Relaxed surfaces of Ca5ZnO6 (C2/m)

Miller indices refer to the conventional cell with roughly a = 5.8 Å, b = 10.1 Å, c = 5.8 Å, beta = 109.4°. A slab's termination, or an adsorbate's site, needn't be the most stable one. Unless it was free, the lattice is the bulk crystal's, which may come from another functional.

A (131) slab (25 Ca, 30 O and 5 Zn atoms), relaxed in r2SCAN:
60
Lattice="7.4501 0 0 -2.9558 8.9294 0 0 0 24.5602" pbc="T T F"
Ca 3.749 3.781 7.543
Ca 0.71 5.214 7.518
Ca 2.257 0.704 7.554
Ca 6.698 2.213 7.584
O 1.461 2.954 7.551
O 5.929 4.587 7.604
O 2.927 5.928 7.618
O -0.065 7.396 7.61
Ca 2.333 8.128 7.554
O -2.897 8.792 7.604
O 4.498 1.469 7.662
Zn -2.05 6.738 7.854
Zn 4.448 1.47 9.791
O 2.325 0.76 9.903
O 6.68 2.199 9.874
Ca 1.532 2.977 9.908
O 3.776 3.641 9.886
Ca -1.452 4.445 9.943
Ca 2.994 5.935 9.914
O -2.205 6.696 9.915
O 2.262 8.242 9.89
Ca 4.49 8.927 9.917
O 0.774 5.196 9.962
Ca 0.073 7.436 9.953
Ca 3.736 3.694 12.239
Ca 2.256 0.733 12.28
O 4.475 1.477 12.264
Ca 6.715 2.208 12.271
O 1.485 3.037 12.263
O -1.403 4.48 12.295
Zn 0.779 5.197 12.28
O 2.96 5.915 12.265
Ca -2.178 6.701 12.321
O 0.072 7.357 12.298
Ca 2.292 8.186 12.289
O -2.917 8.917 12.296
Ca 4.518 1.468 14.643
Ca 1.484 2.959 14.607
O 3.762 3.699 14.645
Ca -1.437 4.46 14.646
O 0.783 5.199 14.598
Ca 3.009 5.95 14.617
O 2.188 0.705 14.657
O -0.705 2.153 14.67
O -2.219 6.754 14.674
Ca 0.025 7.417 14.652
O 2.327 8.196 14.686
Zn -2.891 8.925 14.769
Zn 3.607 3.656 16.706
O 1.622 2.998 16.95
O -1.37 4.467 16.942
O -2.941 8.926 16.898
Ca 2.256 0.761 17.007
O 4.454 1.603 16.957
Ca 6.674 2.266 17.006
Ca 0.847 5.181 17.042
O 3.078 5.807 16.956
Ca 5.258 6.613 17.017
O 0.096 7.44 17.009
Ca 2.309 8.181 16.976

A (10-1) slab (25 Ca, 30 O and 5 Zn atoms), relaxed in r2SCAN:
60
Lattice="6.664 0 0 0 10.0086 0 0 0 24.587" pbc="T T F"
Ca 4.895 5.004 7.511
O 3.368 0 7.572
Ca 1.699 1.716 7.575
Ca 5.032 1.652 7.606
O 3.382 3.291 7.633
O 0.068 3.432 7.618
O 0.068 6.576 7.618
O 3.382 6.717 7.633
Ca 1.699 8.293 7.575
Ca 5.032 8.357 7.606
O 0.035 0 7.72
Zn 1.337 5.004 7.883
Zn 0.056 0 9.851
Ca 3.332 0 9.916
O 1.618 1.627 9.925
O 5.023 1.627 9.914
Ca 3.328 3.355 9.926
O 1.635 5.004 9.902
Ca 3.328 6.654 9.926
O 1.618 8.382 9.925
O 5.023 8.381 9.914
Ca 6.617 3.314 9.975
O 4.976 5.004 9.993
Ca 6.617 6.694 9.975
O 6.66 0 12.239
O 3.308 0 12.348
Ca 1.652 1.631 12.293
Ca 4.984 1.649 12.293
O 3.357 3.383 12.276
O 6.61 3.383 12.311
Ca 1.652 5.004 12.293
Zn 4.984 5.004 12.293
O 3.357 6.626 12.276
O 6.61 6.626 12.311
Ca 1.652 8.378 12.293
Ca 4.984 8.36 12.293
Ca 3.35 3.314 14.612
O 4.991 5.004 14.594
Ca 3.35 6.694 14.612
Zn 3.247 0 14.736
Ca 6.635 0 14.671
O 1.686 1.627 14.662
O 4.945 1.627 14.673
Ca 6.639 3.355 14.661
O 1.668 5.004 14.685
Ca 6.639 6.654 14.661
O 1.686 8.382 14.662
O 4.945 8.381 14.673
Zn 1.966 5.004 16.704
O 3.268 0 16.867
O 6.599 0 17.015
Ca 1.604 1.716 17.012
Ca 4.935 1.652 16.981
O 6.585 3.291 16.954
O 3.235 3.432 16.969
O 3.235 6.576 16.969
O 6.585 6.717 16.954
Ca 1.604 8.293 17.012
Ca 4.935 8.357 16.981
Ca 5.072 5.004 17.076
